Relaxed structures from a DFT study of a Si dangling bond (backed by two Si and one Ge, a model of the Pb1 centre) near the interface of SiO2 on Si0.5Ge0.5(001) strained to Si

They can include metastable forms and reference structures, such as a clean host or a free molecule. Learned potentials proposed many of the starting structures, and made any amorphous part.

A reaction's end (Ge44H7O69Si89, net moment 1 μB), relaxed in r2SCAN:
209
Lattice="10.8886 0 0 0 10.8886 0 0.5626 0.159 30.5215" pbc="T T T"
O 2.858 8.164 0.131
O 8.371 2.671 0.252
Si 4.402 4.137 0.64
Si 1.687 7.087 0.583
Si 3.931 9.325 0.619
Si 1.314 1.25 0.711
Si 9.137 9.104 0.744
Si 7.282 1.542 0.767
Si 9.439 3.789 0.835
Si 7.496 7.354 0.754
Si 2.797 5.395 1.861
Ge 5.616 8.235 1.935
Si 8.305 5.501 1.992
Ge 0.136 8.232 1.961
Si 2.809 10.883 1.998
Ge 5.721 2.795 2.058
Si 8.28 10.822 2.116
Ge 0.1 2.644 2.173
Ge 4.2 6.769 3.298
Ge 4.211 1.39 3.361
Si 1.528 4.092 3.392
Ge 9.706 6.796 3.425
Si 1.485 9.559 3.424
Si 7.017 4.166 3.473
Si 6.873 9.558 3.479
Ge 9.617 1.272 3.555
Si 2.871 8.181 4.735
Si 2.881 2.772 4.785
Ge 0.165 5.403 4.848
Ge 5.549 5.442 4.826
Si 8.299 8.197 4.789
Si 8.317 2.77 4.852
Ge 0.141 10.816 4.925
Ge 5.526 10.901 4.868
Ge 1.541 1.392 6.221
Ge 6.955 1.402 6.241
Si 4.186 4.093 6.231
Ge 1.562 6.826 6.207
Ge 6.966 6.831 6.218
Si 4.147 9.515 6.213
Si 9.657 4.074 6.253
Si 9.604 9.493 6.265
Ge 5.576 2.781 7.649
Si 2.861 5.432 7.635
Si 8.292 5.415 7.613
Ge 0.141 8.178 7.634
Ge 5.569 8.22 7.628
Si 2.832 10.861 7.62
Si 8.282 10.874 7.637
Ge 0.151 2.753 7.662
Ge 4.171 1.367 9.007
Si 1.537 4.096 9.048
Ge 9.641 6.774 9.021
Si 1.5 9.539 9.039
Si 6.94 9.558 9.045
Ge 9.623 1.359 9.059
Si 6.974 4.103 9.052
Ge 4.195 6.818 9.054
Si 2.875 2.755 10.434
Ge 11.025 5.397 10.45
Si 2.844 8.221 10.443
Si 8.293 8.179 10.382
Ge 5.543 10.903 10.439
Si 8.293 2.764 10.466
Ge 5.593 5.426 10.463
Ge 11.014 10.854 10.469
Ge 1.549 1.373 11.845
Ge 1.526 6.802 11.842
Si 9.585 9.493 11.806
Si 4.158 9.586 11.846
Ge 6.898 1.413 11.87
Si 4.204 4.082 11.854
Si 9.653 4.076 11.873
Ge 7 6.825 11.853
Si 2.893 5.426 13.241
Ge 10.951 8.147 13.211
Ge 5.578 8.256 13.179
Si 8.205 10.811 13.163
Ge 11.054 2.737 13.259
Si 8.333 5.427 13.272
Si 2.854 10.907 13.313
Ge 5.535 2.803 13.363
Ge 9.596 1.248 14.495
Si 1.573 4.087 14.645
Ge 4.262 6.861 14.599
Si 1.451 9.477 14.561
Si 7.003 4.154 14.714
Ge 9.632 6.796 14.744
Si 6.9 9.543 14.659
Ge 4.149 1.408 14.827
Si 8.346 2.667 15.942
Si 2.806 8.182 15.942
Si 10.92 10.741 15.882
Ge 11.109 5.407 16.085
Ge 5.81 5.717 16.09
Si 8.247 8.235 16.07
Si 2.991 3.015 16.221
Ge 5.603 10.888 16.163
O 1.011 0.931 16.627
Si 10.003 3.659 17.208
Si 4.237 4.613 17.338
Si 7.3 1.162 17.401
Si 1.836 6.601 17.365
Si 3.981 9.596 17.356
Si 9.418 9.744 17.364
O 2.234 2.722 17.701
Si 0.736 2.074 17.75
Ge 6.943 7.162 17.766
O 3.082 5.662 17.885
O 8.401 10.932 17.901
H 3.06 10.548 18.041
O 5.045 4.006 18.62
O 6.777 1.984 18.711
O 1.126 7.262 18.674
O 9.964 8.95 18.699
Si 5.343 8.539 18.888
O 11.213 1.29 19.1
H 1.401 4.486 19.343
Si 6.344 3.399 19.363
O 7.62 4.419 19.373
O 9.632 6.372 19.416
Si 10.641 7.657 19.418
H 0.691 4.552 19.551
Si 8.05 5.984 19.615
O 5.948 9.827 19.736
O 4.751 7.511 20.032
Si 10.923 1.214 20.68
O 5.869 3.131 20.87
O 11.039 8.084 20.925
O 9.326 1.134 21.011
O 7.777 6.286 21.204
Si 5.64 10.392 21.231
O 0.696 10.718 21.221
O 4.681 0.8 21.275
O 0.666 2.529 21.34
O 3.276 2.971 21.508
Si 4.566 7.651 21.64
Si 4.743 2.354 21.73
Si 10.935 9.386 21.878
O 7.039 10.844 21.88
O 3.053 7.206 22.001
O 4.893 9.194 22.04
Si 8.599 0.201 22.13
O 1.578 4.905 22.05
O 9.355 9.657 22.142
Si 1.823 3.287 22.162
O 5.569 6.69 22.458
Si 7.059 6.108 22.655
Si 2.368 6.039 22.888
O 7.021 4.555 23.132
O 5.243 2.537 23.263
O 0.801 9.117 23.271
O 8.775 0.909 23.564
O 3.549 5.235 23.648
O 1.687 2.72 23.665
O 7.774 6.963 23.835
O 1.421 6.69 24.017
Si 6.249 3.499 24.099
H 2.127 3.171 24.393
Si 0.706 8.059 24.484
O 10.067 7.719 24.803
O 7.261 2.556 24.929
Si 8.127 1.193 25.006
O 5.403 4.347 25.191
Si 3.983 5.104 25.188
Si 8.61 7.208 25.201
O 7.205 10.806 25.439
O 2.805 4.192 25.842
O 1.393 8.677 25.79
O 4.091 6.559 25.862
O 9.359 1.427 26.028
O 8.716 5.801 26.016
O 7.968 8.358 26.156
O 5.452 8.835 26.226
Si 6.902 9.551 26.427
H 2.88 10.624 26.42
O 0.794 2.685 26.675
Si 4.571 7.666 26.942
Si 2.18 9.457 26.964
Si 10.188 2.232 27.149
Si 2.072 3.558 27.136
O 9.384 3.607 27.485
Si 8.991 5.185 27.49
O 3.269 8.396 27.573
O 3.154 2.609 27.867
O 5.306 4.175 27.934
O 6.945 10.165 27.934
O 1.661 4.777 28.104
O 5.448 6.857 28.051
O 1.122 9.961 28.084
O 5.431 1.466 28.245
O 10.216 6.034 28.165
O 7.634 5.352 28.35
O 10.375 1.192 28.385
Si 4.609 2.828 28.531
Si 6.05 5.46 28.616
Si 6.184 0.234 28.996
Si 0.6 5.54 29.05
Si 11.035 10.77 29.089
O 9.918 9.75 29.687
O 1.409 6.738 29.776
H 7.76 7.285 29.845
O 5.102 10.226 29.808
O 7.263 0.911 29.983
O 4.464 3.119 30.12
O 10.909 4.483 30.114
H 2.442 2.304 30.223
O 5.778 5.385 30.219
O 0.95 0.336 30.411

A reaction's end (Ge44H7O69Si89, net moment 1 μB), relaxed in r2SCAN:
209
Lattice="10.8886 0 0 0 10.8886 0 0.5626 0.159 30.5215" pbc="T T T"
O 2.861 8.157 0.132
O 8.375 2.667 0.249
Si 4.393 4.145 0.628
Si 1.689 7.083 0.584
Si 3.933 9.319 0.622
Si 1.314 1.239 0.704
Si 9.136 9.103 0.741
Si 7.279 1.541 0.76
Si 9.444 3.782 0.836
Si 7.497 7.349 0.755
Si 2.796 5.394 1.866
Ge 5.618 8.228 1.939
Ge 5.717 2.799 2.045
Si 8.309 5.495 1.991
Ge 0.135 8.23 1.959
Si 2.808 10.877 1.999
Si 8.276 10.82 2.113
Ge 0.103 2.633 2.172
Ge 4.202 6.764 3.303
Ge 4.215 1.387 3.356
Si 1.53 4.083 3.393
Ge 9.709 6.791 3.425
Si 1.487 9.552 3.426
Si 7.018 4.159 3.469
Si 6.876 9.553 3.481
Ge 9.617 1.264 3.555
Si 2.874 8.175 4.739
Si 2.886 2.765 4.786
Ge 0.168 5.396 4.849
Ge 5.553 5.434 4.828
Si 8.303 8.192 4.791
Si 8.319 2.764 4.852
Ge 0.143 10.809 4.926
Ge 5.529 10.898 4.867
Ge 1.547 1.383 6.222
Ge 6.961 1.395 6.245
Si 4.192 4.084 6.234
Ge 1.567 6.817 6.211
Ge 6.972 6.824 6.22
Si 4.152 9.51 6.215
Si 9.662 4.067 6.255
Si 9.609 9.485 6.27
Si 2.868 5.424 7.639
Si 8.298 5.409 7.617
Ge 0.147 8.17 7.639
Ge 5.575 8.214 7.63
Si 2.837 10.854 7.625
Si 8.287 10.867 7.641
Ge 0.158 2.744 7.663
Ge 5.583 2.774 7.655
Ge 4.179 1.359 9.013
Ge 9.648 6.767 9.029
Si 1.508 9.53 9.045
Ge 9.633 1.35 9.063
Si 1.546 4.083 9.052
Si 6.983 4.097 9.058
Ge 4.203 6.81 9.057
Si 6.947 9.55 9.051
Si 2.886 2.747 10.444
Si 2.853 8.211 10.449
Si 8.299 8.172 10.392
Ge 5.551 10.894 10.446
Si 8.305 2.757 10.47
Ge 5.602 5.421 10.471
Ge 11.032 5.385 10.453
Ge 11.023 10.845 10.476
Ge 1.539 6.783 11.843
Si 9.595 9.483 11.816
Ge 1.561 1.361 11.853
Ge 6.913 1.406 11.873
Si 4.221 4.074 11.866
Si 9.662 4.068 11.883
Ge 7.006 6.818 11.867
Si 4.169 9.574 11.855
Ge 10.958 8.119 13.208
Ge 5.586 8.249 13.199
Si 8.218 10.808 13.172
Ge 11.069 2.731 13.264
Si 2.909 5.416 13.253
Si 8.341 5.419 13.285
Si 2.865 10.891 13.321
Ge 5.561 2.797 13.373
Ge 9.604 1.249 14.501
Ge 4.269 6.852 14.623
Si 1.458 9.445 14.553
Si 1.592 4.079 14.653
Si 7.02 4.151 14.742
Si 6.914 9.543 14.672
Ge 4.172 1.397 14.823
Ge 9.642 6.781 14.76
Si 10.935 10.723 15.86
Si 8.375 2.66 15.964
Si 2.804 8.17 15.965
Ge 11.129 5.387 16.093
Ge 5.818 5.713 16.12
Si 8.267 8.239 16.08
Si 3.024 2.998 16.217
Ge 5.617 10.889 16.18
O 1.083 0.89 16.566
Si 10.081 3.608 17.245
Si 7.318 1.167 17.421
Si 4.237 4.602 17.358
Si 1.833 6.582 17.392
Si 3.977 9.602 17.36
Si 9.442 9.754 17.37
Si 0.807 2.001 17.714
O 2.301 2.655 17.709
Ge 6.948 7.186 17.774
O 3.072 5.635 17.909
O 8.415 10.93 17.915
H 3.061 10.554 18.05
O 5.021 3.972 18.639
H 9.654 3.997 18.601
O 6.817 2.01 18.727
O 1.121 7.211 18.715
O 10.003 8.963 18.697
Si 5.343 8.556 18.89
O 11.227 1.197 19.039
Si 6.333 3.407 19.387
O 7.556 4.481 19.418
Si 10.647 7.67 19.445
O 9.607 6.414 19.465
Si 8.023 6.032 19.652
O 5.944 9.851 19.729
O 4.767 7.528 20.043
Si 10.94 1.233 20.626
O 5.872 3.113 20.891
O 11.057 8.134 20.94
O 9.35 1.179 20.989
O 0.69 2.605 21.162
O 7.757 6.335 21.24
Si 5.652 10.413 21.226
O 4.662 0.797 21.288
O 0.718 10.775 21.251
O 3.279 2.985 21.503
Si 4.733 2.352 21.74
Si 4.575 7.674 21.65
O 7.053 10.899 21.842
O 1.6 4.971 21.904
Si 10.947 9.437 21.892
O 3.05 7.275 22.004
Si 8.609 0.258 22.112
Si 1.801 3.352 22.058
O 4.945 9.205 22.055
O 9.366 9.715 22.141
O 5.535 6.679 22.478
Si 7.033 6.116 22.68
Si 2.342 6.076 22.826
O 7.005 4.556 23.137
O 5.222 2.534 23.276
O 0.796 9.16 23.293
O 8.754 0.975 23.546
O 1.55 2.817 23.56
O 3.488 5.246 23.614
O 1.353 6.688 23.941
O 7.725 6.969 23.871
H 9.986 4.085 23.979
Si 6.222 3.507 24.105
H 1.99 3.237 24.307
Si 0.678 8.058 24.465
O 10.034 7.74 24.776
Si 8.108 1.214 24.999
O 7.224 2.569 24.955
O 5.36 4.375 25.168
Si 3.935 5.123 25.152
Si 8.592 7.219 25.214
O 7.203 10.808 25.416
O 2.765 4.205 25.811
O 4.048 6.58 25.829
O 1.379 8.61 25.794
O 9.338 1.437 26.023
O 8.72 5.815 26.029
O 7.964 8.369 26.176
O 5.446 8.838 26.199
Si 6.891 9.561 26.415
H 2.83 10.606 26.364
O 0.78 2.682 26.658
Si 4.559 7.671 26.913
Si 2.157 9.439 26.943
Si 10.176 2.235 27.144
Si 2.055 3.564 27.114
O 9.381 3.613 27.49
Si 8.986 5.19 27.5
O 3.271 8.411 27.563
O 3.144 2.621 27.841
O 5.305 4.17 27.919
O 6.926 10.179 27.919
O 5.437 6.851 28.011
O 1.645 4.777 28.087
O 1.104 9.951 28.063
O 5.408 1.466 28.248
O 10.205 6.038 28.187
O 10.369 1.19 28.375
O 7.624 5.354 28.351
Si 4.594 2.834 28.52
Si 6.038 5.462 28.598
Si 6.173 0.239 28.993
Si 0.599 5.537 29.052
Si 11.029 10.765 29.076
O 9.913 9.75 29.684
O 1.416 6.731 29.776
H 7.757 7.281 29.846
O 5.105 10.223 29.814
O 7.26 0.917 29.972
O 4.444 3.134 30.107
O 10.921 4.474 30.119
H 2.445 2.295 30.221
O 5.754 5.399 30.201
O 0.956 0.328 30.393

A reaction's end (Ge44H7O69Si89, net moment 1 μB), relaxed in r2SCAN:
209
Lattice="10.8886 0 0 0 10.8886 0 0.5626 0.159 30.5215" pbc="T T T"
O 2.859 8.153 0.138
O 8.372 2.663 0.254
Si 4.391 4.136 0.635
Si 1.688 7.077 0.589
Si 3.932 9.315 0.627
Si 1.315 1.232 0.708
Si 9.134 9.097 0.747
Si 7.278 1.535 0.764
Si 9.441 3.778 0.84
Si 7.496 7.344 0.761
Si 2.795 5.388 1.871
Ge 5.616 8.224 1.944
Si 8.307 5.491 1.997
Ge 0.134 8.225 1.965
Si 2.808 10.873 2.005
Ge 5.715 2.791 2.052
Si 8.275 10.815 2.118
Ge 0.101 2.628 2.174
Ge 4.2 6.76 3.307
Ge 4.213 1.383 3.364
Si 1.527 4.078 3.397
Ge 9.707 6.787 3.43
Si 1.485 9.549 3.431
Si 7.015 4.155 3.474
Si 6.874 9.548 3.486
Ge 9.615 1.261 3.559
Si 2.872 8.172 4.743
Si 2.883 2.762 4.792
Ge 5.551 5.431 4.833
Si 8.302 8.189 4.796
Si 8.317 2.761 4.856
Ge 0.166 5.393 4.853
Ge 0.141 10.806 4.931
Ge 5.528 10.894 4.873
Ge 1.543 1.381 6.228
Ge 6.958 1.392 6.249
Si 4.189 4.082 6.239
Ge 1.565 6.815 6.216
Ge 6.969 6.822 6.225
Si 4.15 9.507 6.221
Si 9.658 4.064 6.26
Si 9.607 9.483 6.274
Si 2.866 5.422 7.645
Si 8.296 5.406 7.622
Ge 0.146 8.168 7.644
Ge 5.573 8.212 7.636
Si 2.834 10.852 7.629
Si 8.286 10.865 7.646
Ge 0.154 2.744 7.67
Ge 5.58 2.772 7.659
Ge 4.175 1.358 9.016
Ge 9.646 6.765 9.032
Ge 9.628 1.35 9.069
Si 1.542 4.085 9.058
Si 6.979 4.094 9.063
Ge 4.2 6.809 9.064
Si 1.506 9.529 9.05
Si 6.945 9.549 9.055
Si 2.882 2.747 10.448
Si 8.299 8.17 10.395
Ge 5.547 10.893 10.448
Si 8.299 2.755 10.478
Ge 5.599 5.418 10.476
Ge 11.031 5.388 10.46
Si 2.851 8.212 10.455
Ge 11.021 10.847 10.48
Si 9.593 9.485 11.818
Ge 1.557 1.363 11.86
Ge 6.901 1.406 11.88
Si 4.212 4.074 11.87
Si 9.662 4.068 11.886
Ge 1.535 6.79 11.854
Ge 7.007 6.815 11.868
Si 4.167 9.576 11.86
Ge 10.961 8.137 13.221
Ge 5.585 8.245 13.197
Si 8.209 10.804 13.17
Ge 11.065 2.731 13.274
Si 2.9 5.415 13.26
Si 8.342 5.418 13.287
Si 2.865 10.897 13.329
Ge 5.545 2.797 13.379
Ge 9.599 1.242 14.499
Ge 4.269 6.85 14.62
Si 1.464 9.462 14.574
Si 1.586 4.075 14.67
Si 7.015 4.145 14.734
Si 6.913 9.534 14.67
Ge 4.158 1.403 14.845
Ge 9.645 6.787 14.756
Si 10.933 10.74 15.877
Si 8.37 2.665 15.964
Si 2.814 8.17 15.969
Ge 11.123 5.405 16.107
Ge 5.817 5.706 16.111
Si 8.267 8.231 16.081
Ge 5.62 10.884 16.172
Si 3 3.002 16.254
O 1.024 0.958 16.584
Si 10.02 3.665 17.243
Si 7.321 1.152 17.413
Si 4.25 4.599 17.37
Si 1.851 6.584 17.401
Si 3.996 9.594 17.364
Si 9.445 9.742 17.372
Si 0.741 2.058 17.748
O 2.236 2.711 17.735
Ge 6.963 7.156 17.777
O 3.091 5.64 17.918
O 8.418 10.919 17.913
H 3.077 10.546 18.052
O 5.071 3.997 18.645
O 6.803 1.977 18.724
O 1.145 7.22 18.723
O 10.001 8.941 18.697
Si 5.367 8.544 18.891
O 11.191 1.204 19.051
Si 6.376 3.392 19.378
O 7.649 4.416 19.381
Si 10.661 7.657 19.447
O 9.644 6.38 19.461
Si 8.065 5.982 19.636
O 5.975 9.837 19.729
O 4.775 7.526 20.042
Si 10.942 1.235 20.643
O 5.916 3.119 20.889
O 11.056 8.124 20.945
O 9.356 1.192 21.023
O 0.719 2.597 21.168
O 7.766 6.278 21.221
Si 5.667 10.414 21.218
O 0.718 10.768 21.249
O 4.684 0.805 21.256
O 3.313 3 21.47
Si 4.589 7.679 21.649
Si 4.761 2.357 21.72
O 1.627 4.965 21.909
Si 10.948 9.43 21.892
O 7.059 10.901 21.854
O 3.066 7.276 22.01
O 4.947 9.214 22.047
Si 8.614 0.253 22.129
Si 1.839 3.345 22.051
O 9.367 9.708 22.14
O 5.56 6.692 22.472
Si 7.048 6.103 22.671
Si 2.362 6.075 22.831
O 6.993 4.551 23.149
O 5.228 2.524 23.265
H 10.176 4.849 23.262
O 0.795 9.155 23.295
H 9.637 4.361 23.416
O 1.617 2.792 23.55
O 8.763 0.953 23.57
O 3.509 5.252 23.623
O 1.363 6.685 23.938
O 7.755 6.959 23.852
Si 6.217 3.495 24.11
H 2.042 3.219 24.301
Si 0.689 8.054 24.468
O 10.05 7.73 24.795
Si 8.105 1.202 25.015
O 7.228 2.561 24.954
O 5.352 4.347 25.183
Si 3.938 5.113 25.165
Si 8.6 7.209 25.21
O 7.192 10.802 25.428
O 2.757 4.2 25.811
O 4.054 6.564 25.85
O 1.399 8.611 25.789
O 9.329 1.428 26.045
O 8.716 5.807 26.031
O 7.96 8.36 26.164
O 5.442 8.827 26.211
Si 6.888 9.549 26.421
H 2.842 10.604 26.386
O 0.778 2.673 26.664
Si 4.558 7.661 26.93
Si 2.163 9.434 26.951
Si 2.052 3.557 27.117
Si 10.175 2.229 27.157
O 9.383 3.61 27.498
Si 8.986 5.187 27.503
O 3.269 8.401 27.578
O 3.146 2.617 27.842
O 5.308 4.166 27.928
O 6.926 10.166 27.927
O 5.438 6.847 28.031
O 1.643 4.77 28.092
O 1.097 9.943 28.063
O 10.206 6.036 28.186
O 5.41 1.459 28.252
O 10.372 1.187 28.39
O 7.627 5.35 28.358
Si 4.595 2.828 28.524
Si 6.041 5.456 28.61
Si 6.174 0.231 28.997
Si 0.598 5.533 29.055
Si 11.03 10.757 29.083
O 9.912 9.744 29.691
O 1.416 6.725 29.78
O 5.103 10.218 29.818
H 7.756 7.276 29.851
O 7.26 0.909 29.977
O 4.441 3.126 30.111
O 10.915 4.471 30.121
H 2.441 2.288 30.223
O 5.759 5.388 30.213
O 0.964 0.313 30.398

A reaction's end (Ge44H7O69Si89, net moment 1 μB), relaxed in r2SCAN:
209
Lattice="10.8886 0 0 0 10.8886 0 0.5626 0.159 30.5215" pbc="T T T"
O 2.858 8.16 0.131
O 8.376 2.669 0.249
Si 4.388 4.147 0.633
Si 1.684 7.087 0.582
Si 3.933 9.32 0.62
Si 1.314 1.243 0.706
Si 9.135 9.105 0.741
Si 7.279 1.545 0.761
Si 9.444 3.786 0.835
Si 7.495 7.352 0.755
Si 2.789 5.396 1.867
Ge 5.616 8.231 1.94
Ge 5.717 2.803 2.047
Si 8.308 5.499 1.991
Ge 0.134 8.234 1.961
Si 2.81 10.881 1.997
Si 8.274 10.823 2.113
Ge 0.101 2.637 2.173
Ge 4.198 6.768 3.302
Ge 4.214 1.392 3.357
Si 1.526 4.087 3.397
Ge 9.707 6.795 3.427
Si 1.486 9.559 3.425
Si 7.016 4.166 3.47
Si 6.873 9.556 3.482
Ge 9.614 1.269 3.554
Si 2.871 8.181 4.738
Si 2.884 2.769 4.788
Ge 5.55 5.44 4.829
Si 8.301 8.197 4.794
Si 8.316 2.77 4.85
Ge 0.163 5.401 4.853
Ge 0.141 10.815 4.926
Ge 5.527 10.903 4.869
Ge 1.543 1.388 6.224
Ge 6.958 1.402 6.244
Si 4.189 4.091 6.236
Ge 1.563 6.824 6.211
Ge 6.967 6.83 6.222
Si 4.148 9.516 6.217
Si 9.654 4.07 6.258
Si 9.608 9.492 6.271
Si 2.864 5.432 7.639
Si 8.291 5.413 7.62
Ge 0.145 8.177 7.641
Ge 5.57 8.221 7.633
Si 2.83 10.856 7.627
Si 8.286 10.876 7.641
Ge 0.154 2.75 7.665
Ge 5.581 2.781 7.655
Ge 4.171 1.368 9.007
Ge 9.644 6.772 9.027
Si 6.945 9.56 9.048
Ge 9.634 1.353 9.067
Si 1.536 4.098 9.052
Si 6.976 4.104 9.065
Ge 4.196 6.817 9.061
Si 1.506 9.53 9.055
Si 2.876 2.758 10.434
Si 8.298 8.179 10.386
Ge 5.541 10.902 10.437
Si 8.31 2.767 10.47
Ge 5.59 5.429 10.477
Ge 11.029 5.402 10.461
Si 2.847 8.209 10.465
Ge 11.02 10.845 10.485
Ge 1.558 1.374 11.847
Si 9.594 9.473 11.824
Ge 6.908 1.415 11.854
Si 4.191 4.088 11.864
Si 9.665 4.081 11.89
Ge 1.529 6.789 11.877
Ge 7.002 6.834 11.86
Si 4.168 9.582 11.855
Si 8.195 10.801 13.147
Ge 5.586 8.258 13.201
Ge 11.073 2.738 13.268
Ge 5.559 2.813 13.337
Si 2.881 5.401 13.291
Si 8.336 5.441 13.279
Ge 10.956 8.132 13.255
Si 2.866 10.909 13.313
Ge 9.581 1.254 14.461
Ge 4.259 6.866 14.617
Si 1.457 9.497 14.579
Si 1.582 4.039 14.716
Si 6.999 4.179 14.714
Si 6.921 9.548 14.678
Ge 4.208 1.404 14.792
Ge 9.62 6.776 14.796
Si 8.328 2.66 15.864
Si 10.906 10.781 15.865
Si 2.828 8.22 15.957
Ge 11.122 5.383 16.119
Ge 5.806 5.73 16.116
Si 8.268 8.264 16.112
Si 3.083 2.953 16.236
Ge 5.647 10.921 16.173
O 0.945 1.069 16.519
Si 1.83 6.638 17.347
Si 7.338 1.232 17.407
Si 4.223 4.626 17.36
Si 3.989 9.653 17.351
Si 9.441 9.802 17.394
O 2.504 2.46 17.745
Si 0.939 1.997 17.84
Ge 6.918 7.208 17.777
O 8.426 0.108 17.919
Si 10.608 3.943 17.936
O 3.04 5.655 17.879
H 3.049 10.604 18.009
H 9.212 3.696 18.32
O 6.809 2.08 18.696
O 5.002 4.045 18.669
O 1.097 7.274 18.662
O 9.99 9.027 18.736
Si 5.313 8.573 18.891
O 0.479 1.053 19.081
H 0.411 4.559 19.105
Si 6.313 3.453 19.395
O 9.576 6.471 19.437
Si 10.642 7.709 19.436
O 7.531 4.53 19.462
Si 8 6.083 19.667
O 5.949 9.839 19.744
O 4.709 7.545 20.03
Si 11 1.149 20.655
O 5.862 3.107 20.891
O 11.071 8.113 20.944
O 9.397 1.087 20.969
O 0.702 2.548 21.181
Si 5.672 10.384 21.249
O 4.695 0.775 21.322
O 7.778 6.385 21.264
O 0.773 10.725 21.343
O 3.281 2.94 21.528
Si 4.551 7.658 21.644
Si 4.747 2.333 21.757
O 1.609 4.93 21.911
Si 10.979 9.382 21.943
O 7.088 10.84 21.853
O 3.033 7.25 22.024
Si 8.643 0.209 22.12
Si 1.803 3.311 22.076
O 4.949 9.177 22.069
O 9.402 9.669 22.204
O 5.516 6.64 22.437
Si 7.022 6.122 22.681
Si 2.349 6.031 22.84
O 7.025 4.557 23.126
O 5.248 2.529 23.287
O 0.831 9.075 23.336
O 8.774 0.973 23.532
O 1.541 2.796 23.583
O 3.512 5.21 23.613
O 7.66 6.977 23.902
O 1.365 6.608 23.979
Si 6.251 3.508 24.104
H 1.997 3.211 24.322
Si 0.673 7.97 24.499
O 10.017 7.656 24.742
O 7.261 2.573 24.948
Si 8.133 1.21 24.989
O 5.391 4.373 25.172
Si 3.96 5.111 25.153
Si 8.568 7.198 25.222
O 7.225 10.807 25.411
O 2.793 4.199 25.824
O 4.07 6.577 25.812
O 1.323 8.508 25.86
O 9.366 1.427 26.012
O 8.68 5.794 26.04
O 7.994 8.376 26.186
O 5.47 8.833 26.191
H 2.775 10.543 26.286
Si 6.911 9.563 26.413
O 0.79 2.692 26.658
Si 4.58 7.666 26.901
Si 2.14 9.393 26.939
Si 10.19 2.229 27.14
Si 2.066 3.566 27.12
O 9.38 3.597 27.49
Si 8.979 5.173 27.506
O 3.291 8.404 27.553
O 3.143 2.615 27.856
O 5.303 4.167 27.925
O 6.934 10.184 27.916
O 5.457 6.844 28
O 1.654 4.783 28.09
O 1.125 9.941 28.078
O 5.41 1.464 28.25
O 10.205 6.027 28.173
O 10.386 1.181 28.368
O 7.63 5.331 28.378
Si 4.595 2.83 28.528
Si 6.04 5.456 28.604
Si 6.178 0.238 28.993
Si 0.598 5.539 29.048
Si 11.04 10.759 29.079
O 9.919 9.747 29.684
O 1.408 6.737 29.774
H 7.753 7.285 29.846
O 5.111 10.218 29.811
O 7.262 0.918 29.973
O 4.447 3.129 30.115
O 10.918 4.477 30.115
H 2.438 2.3 30.221
O 5.741 5.404 30.204
O 0.958 0.327 30.4
